Relaxed structures from a DFT study of gaseous Sn(tBu)(NMe2)3; name: (tert-butyl)tris(dimethylamido)tin

They can include metastable forms and fragments. An ion may have rearranged or come apart. Learned potentials proposed many of the starting structures.

The neutral form of Sn(tBu)(NMe2)3 (10 C, 27 H, 3 N and 1 Sn atoms, singlet), relaxed in ωB97X-D3(BJ):
41
pbc="F F F"
Sn 0.109 0.042 -0.061
C -2.386 0.378 1.503
C -1.836 -0.665 0.521
C -2.818 -0.867 -0.638
C -1.598 -1.995 1.248
H -2.545 1.355 1.019
H -3.358 0.043 1.911
H -1.704 0.535 2.354
H -2.46 -1.611 -1.365
H -3.786 -1.231 -0.246
H -3.017 0.067 -1.185
H -2.551 -2.386 1.652
H -0.902 -1.877 2.095
H -1.179 -2.762 0.577
C 0.483 -2.103 -2.173
N 1.14 -1.308 -1.158
C 2.503 -0.962 -1.513
H 0.383 -1.582 -3.15
H -0.525 -2.399 -1.845
H 1.049 -3.035 -2.361
H 2.965 -0.365 -0.711
H 2.574 -0.381 -2.456
H 3.114 -1.876 -1.644
C 1.23 1.431 2.368
N 1.363 0.289 1.492
C 1.993 -0.853 2.115
H 0.727 2.259 1.844
H 2.223 1.797 2.698
H 0.649 1.205 3.288
H 3.028 -0.613 2.43
H 2.047 -1.694 1.406
H 1.453 -1.204 3.021
C -0.992 2.351 -1.692
N 0.068 1.922 -0.806
C 1.345 2.53 -1.126
H -1.957 1.92 -1.384
H -0.822 2.076 -2.755
H -1.105 3.452 -1.657
H 1.284 3.632 -1.036
H 2.119 2.182 -0.424
H 1.69 2.304 -2.157

The cation of Sn(tBu)(NMe2)3 (10 C, 27 H, 3 N and 1 Sn atoms, charge +1, doublet), relaxed in ωB97X-D3(BJ):
41
pbc="F F F"
Sn -0.2 -0.111 -0.179
C -0.322 2.81 0.516
C 0.107 1.946 -0.675
C 1.594 2.158 -0.981
C -0.761 2.257 -1.903
H 0.242 2.57 1.433
H -1.397 2.716 0.733
H -0.126 3.872 0.285
H 1.76 3.207 -1.281
H 2.227 1.97 -0.098
H 1.954 1.52 -1.803
H -0.472 1.663 -2.783
H -1.832 2.082 -1.706
H -0.647 3.321 -2.173
C 0.982 -1.294 -2.697
N 0.675 -1.49 -1.288
C 0.702 -2.881 -0.865
H 1.99 -1.678 -2.932
H 0.966 -0.225 -2.958
H 0.262 -1.812 -3.357
H -0.002 -3.51 -1.44
H 1.713 -3.308 -0.999
H 0.436 -2.974 0.201
C -2.632 -1.834 0.064
N -1.851 -0.78 0.704
C -2.663 0.115 1.518
H -3.081 -2.492 0.829
H -3.455 -1.429 -0.555
H -1.996 -2.456 -0.581
H -3.2 -0.461 2.292
H -2.036 0.856 2.038
H -3.422 0.665 0.929
C 2.542 -0.61 1.383
N 1.131 -0.418 1.57
C 0.625 -0.496 2.913
H 2.805 -0.548 0.319
H 3.101 0.144 1.967
H 2.834 -1.601 1.776
H -0.39 -0.92 2.892
H 1.288 -1.078 3.571
H 0.55 0.533 3.317

The anion of Sn(tBu)(NMe2)3 (10 C, 27 H, 3 N and 1 Sn atoms, charge -1, doublet), relaxed in ωB97X-D3(BJ):
41
pbc="F F F"
Sn 0.183 0.115 -0.492
C -2.225 0.431 1.367
C -1.734 -0.614 0.362
C -2.801 -0.85 -0.709
C -1.446 -1.92 1.107
H -2.421 1.406 0.896
H -3.164 0.092 1.856
H -1.477 0.6 2.158
H -2.483 -1.602 -1.45
H -3.747 -1.214 -0.252
H -3.038 0.072 -1.265
H -2.37 -2.305 1.592
H -0.693 -1.767 1.896
H -1.059 -2.707 0.442
C 0.547 -2.539 -1.997
N 1.219 -1.778 -0.972
C 2.593 -1.546 -1.359
H 0.546 -2.049 -3.001
H -0.507 -2.717 -1.725
H 1.023 -3.536 -2.133
H 3.101 -0.909 -0.616
H 2.701 -1.045 -2.35
H 3.16 -2.503 -1.424
C 1.222 1.429 2.14
N 1.295 0.29 1.266
C 1.964 -0.817 1.894
H 0.61 2.224 1.69
H 2.229 1.851 2.372
H 0.768 1.17 3.127
H 3.039 -0.6 2.104
H 1.911 -1.712 1.259
H 1.509 -1.075 2.881
C -1.192 2.701 -1.419
N -0.132 2.302 -0.524
C 1.083 3.009 -0.86
H -2.126 2.165 -1.184
H -0.97 2.514 -2.497
H -1.406 3.789 -1.325
H 0.969 4.105 -0.701
H 1.918 2.665 -0.227
H 1.4 2.875 -1.922
